Relaxed surfaces of TeInTlO6 (P42nm)

Miller indices refer to the conventional cell with roughly a = 4.9 Å, c = 9.8 Å. A slab's termination, or an adsorbate's site, needn't be the most stable one. Unless it was free, the lattice is the bulk crystal's, which may come from another functional.

A (100) slab (6 In, 36 O, 6 Te and 6 Tl atoms), relaxed in r2SCAN+rVV10:
54
Lattice="4.8481 0 0 0 9.7754 0 0 0 28.6389" pbc="T T F"
O 0.477 4.809 7.022
O 0.823 8.49 7.182
O 0.897 1.467 7.385
Tl 0.04 6.538 8.009
Te 0.194 0.023 8.348
In 0.034 3.254 8.263
O 3.843 1.415 9.002
O 3.863 8.353 8.989
O 3.622 4.802 9.178
O 1.461 6.366 9.832
O 1.376 9.697 9.783
O 1.427 3.381 9.859
Te 2.407 4.868 10.634
In 2.504 8.089 10.671
Tl 2.552 1.615 10.782
O 3.37 6.331 11.495
O 3.432 3.471 11.552
O 3.625 9.658 11.658
O 1.152 4.811 12.111
O 1.042 8.318 12.248
O 0.951 1.462 12.269
In 0.038 3.25 13.111
Tl 0.052 6.48 13.074
Te 0.059 9.737 13.115
O 3.945 1.449 13.909
O 3.935 8.309 13.981
O 3.784 4.822 14.107
O 1.36 9.71 14.532
O 1.511 3.422 14.658
O 1.521 6.337 14.73
Te 2.483 4.85 15.524
In 2.462 8.138 15.528
Tl 2.476 1.592 15.565
O 3.466 3.43 16.391
O 3.375 6.35 16.37
O 3.576 9.699 16.528
O 1.201 4.77 16.981
O 0.946 1.443 17.144
O 1.008 8.359 17.087
Tl 0.128 6.502 17.857
In 0.08 3.201 17.968
Te 4.831 9.756 18.005
O 3.885 1.479 18.807
O 3.851 8.269 18.78
O 3.8 4.809 18.856
O 1.198 9.69 19.461
O 1.418 6.303 19.637
O 1.438 3.466 19.65
Te 2.618 4.911 20.29
In 2.458 8.142 20.376
Tl 2.464 1.651 20.63
O 3.321 6.354 21.254
O 3.247 3.602 21.457
O 2.901 9.696 21.617

A (110) slab (6 In, 36 O, 6 Te and 6 Tl atoms), relaxed in r2SCAN+rVV10:
54
Lattice="6.8563 0 0 0 9.7754 0 0 0 25.1164" pbc="T T F"
O 0 0.069 7.272
O 3.428 3.391 7.81
O 3.428 6.367 7.867
O 1.41 4.815 8.931
O 5.447 4.815 8.931
Te 3.428 4.859 8.985
Tl 0 6.51 9.081
O 1.342 8.283 9.121
O 5.514 8.283 9.121
Te 0 9.771 9.062
Tl 3.428 1.702 9.233
In 0 3.245 9.215
O 1.273 1.526 9.254
O 5.583 1.526 9.254
In 3.428 7.986 9.276
O 3.428 3.544 10.439
O 3.428 6.233 10.402
O 3.428 9.693 10.597
O 0 9.67 11.024
O 0 3.434 11.286
O 0 6.354 11.305
O 2.197 1.471 12.558
O 4.659 1.471 12.558
Tl 0 1.56 12.558
In 3.428 3.288 12.558
O 1.912 4.817 12.558
O 4.944 4.817 12.558
Te 0 4.881 12.558
Tl 3.428 6.452 12.558
In 0 8.13 12.558
O 2.136 8.324 12.558
O 4.72 8.324 12.558
Te 3.428 9.752 12.558
O 0 3.434 13.831
O 0 6.354 13.812
O 0 9.67 14.092
O 3.428 9.693 14.519
O 3.428 3.544 14.678
O 3.428 6.233 14.714
In 3.428 7.986 15.841
O 1.273 1.526 15.863
O 5.583 1.526 15.863
Tl 3.428 1.702 15.884
In 0 3.245 15.901
Tl 0 6.51 16.036
O 1.342 8.283 15.995
O 5.514 8.283 15.995
Te 3.428 4.859 16.132
Te 0 9.771 16.054
O 1.41 4.815 16.185
O 5.447 4.815 16.185
O 3.428 6.367 17.25
O 3.428 3.391 17.306
O 0 0.069 17.844

A (101) slab (6 In, 36 O, 6 Te and 6 Tl atoms), relaxed in r2SCAN+rVV10 with the first 18 atoms held:
54
Lattice="4.8481 0 0 0 10.9116 0 0 0 26.0013" pbc="T T F"
O 0.92 3.559 11.543
O 1.504 9.015 11.543
Tl 0 1.503 11.55
Tl 2.424 6.959 11.55
O 3.483 4.993 11.758
O 3.789 10.448 11.758
O 1.548 0.699 12.88
O 0.876 6.155 12.88
Te 0 4.43 13.002
Te 2.424 9.885 13.002
O 3.928 2.742 13.192
O 3.344 8.198 13.192
O 1.365 3.78 14.203
O 1.059 9.236 14.203
O 3.972 5.377 14.449
O 3.3 10.832 14.449
In 2.424 1.91 14.458
In 0 7.366 14.458
O 1.67 0.078 7.236
O 3.611 1.892 7.175
O 0.754 5.534 7.236
O 3.661 7.347 7.175
Tl 4.589 3.673 7.43
Tl 2.683 9.129 7.43
Te 2.483 1.178 8.617
O 1.464 2.829 8.552
Te 4.789 6.634 8.617
O 0.96 8.285 8.552
O 3.634 5.105 8.845
O 3.638 10.561 8.845
O 1.264 0.481 9.946
O 1.16 5.937 9.946
O 3.448 2.217 9.969
O 3.824 7.673 9.969
In 2.335 4.096 10.12
In 0.089 9.552 10.12
Tl 2.525 4.782 15.872
Tl 4.747 10.238 15.872
O 3.672 2.819 16.033
O 3.6 8.275 16.033
O 1.082 1.287 16.056
O 1.343 6.743 16.056
O 1.148 3.867 17.195
O 1.276 9.323 17.195
Te 0.06 2.261 17.439
Te 2.364 7.716 17.439
O 3.897 0.608 17.549
O 3.375 6.064 17.549
In 0.2 5.258 18.429
In 2.224 10.714 18.429
O 4.081 3.398 18.739
O 3.192 8.854 18.739
O 1.212 1.513 18.794
O 1.212 6.968 18.794

A (201) slab (10 In, 60 O, 10 Te and 10 Tl atoms), relaxed in r2SCAN+rVV10 with the first 36 atoms held:
90
Lattice="4.8481 0 0 0 20.1429 0 0 0 27.4336" pbc="T T F"
O 0.876 9.958 11.474
In 2.424 16.808 11.578
O 3.789 3.254 11.806
O 1.504 1.808 11.906
Te 0 8.3 11.966
O 3.3 14.864 11.999
O 1.059 13.252 12.102
Tl 2.424 19.945 12.356
O 3.928 6.693 12.515
O 1.548 4.631 12.651
In 0 11.481 12.755
O 3.483 18.069 12.982
Te 2.424 2.972 13.142
O 0.92 16.623 13.082
O 3.972 9.537 13.175
O 1.365 7.924 13.279
Tl 0 14.617 13.532
O 3.344 1.365 13.691
O 0.876 19.446 13.827
In 2.424 6.153 13.931
O 3.789 12.742 14.159
O 1.504 11.296 14.258
Te 0 17.788 14.319
O 3.3 4.209 14.352
O 1.059 2.597 14.455
Tl 2.424 9.29 14.709
O 3.928 16.181 14.868
O 1.548 14.119 15.003
In 0 0.826 15.107
O 3.483 7.414 15.335
O 0.92 5.969 15.435
Te 2.424 12.46 15.495
O 3.972 19.025 15.528
O 1.365 17.412 15.632
Tl 0 3.962 15.885
O 3.344 10.853 16.044
O 1.77 2.846 7.244
O 1.627 5.647 7.782
Tl 2.702 1.014 7.876
O 3.693 19.377 7.985
O 2.002 9.092 8.362
O 0.785 17.63 8.422
Te 2.347 4.138 8.56
O 3.68 2.796 8.902
Tl 4.653 15.803 9.039
O 0.955 0.481 9.141
In 2.419 7.329 9.235
O 3.647 14.045 9.271
O 3.439 5.429 9.519
O 1.493 12.551 9.496
Te 4.831 18.968 9.548
Tl 2.329 10.533 9.81
O 1.193 3.717 9.941
O 3.685 17.539 10.104
O 1.499 15.328 10.343
In 0.015 1.968 10.466
O 3.811 0.127 10.637
O 3.574 8.565 10.584
O 0.96 7.07 10.744
Te 2.4 13.622 10.744
O 1.202 18.606 10.998
Tl 4.797 5.155 11.244
O 3.385 12.016 11.234
O 0.939 8.804 16.229
In 2.398 15.584 16.272
O 3.607 2.062 16.457
Te 4.836 7.179 16.733
O 3.34 13.714 16.719
O 1.3 0.606 16.839
O 1.13 12.087 16.838
Tl 2.387 18.842 16.92
O 3.902 5.5 17.179
O 1.301 3.323 17.431
In 4.794 10.289 17.475
O 3.522 16.942 17.547
O 3.942 8.351 17.897
O 0.985 15.404 17.933
Te 2.415 1.832 17.974
O 1.225 6.678 18.138
In 2.278 4.975 18.295
O 3.382 0.177 18.368
Tl 0.028 13.412 18.403
O 1.161 18.067 18.547
Te 4.717 16.667 18.94
O 3.245 3.195 19.011
O 4.442 11.538 19.066
In 0.223 19.773 19.409
O 1.273 1.346 19.461
O 4.106 15.199 19.852
O 4.129 18.019 20.159
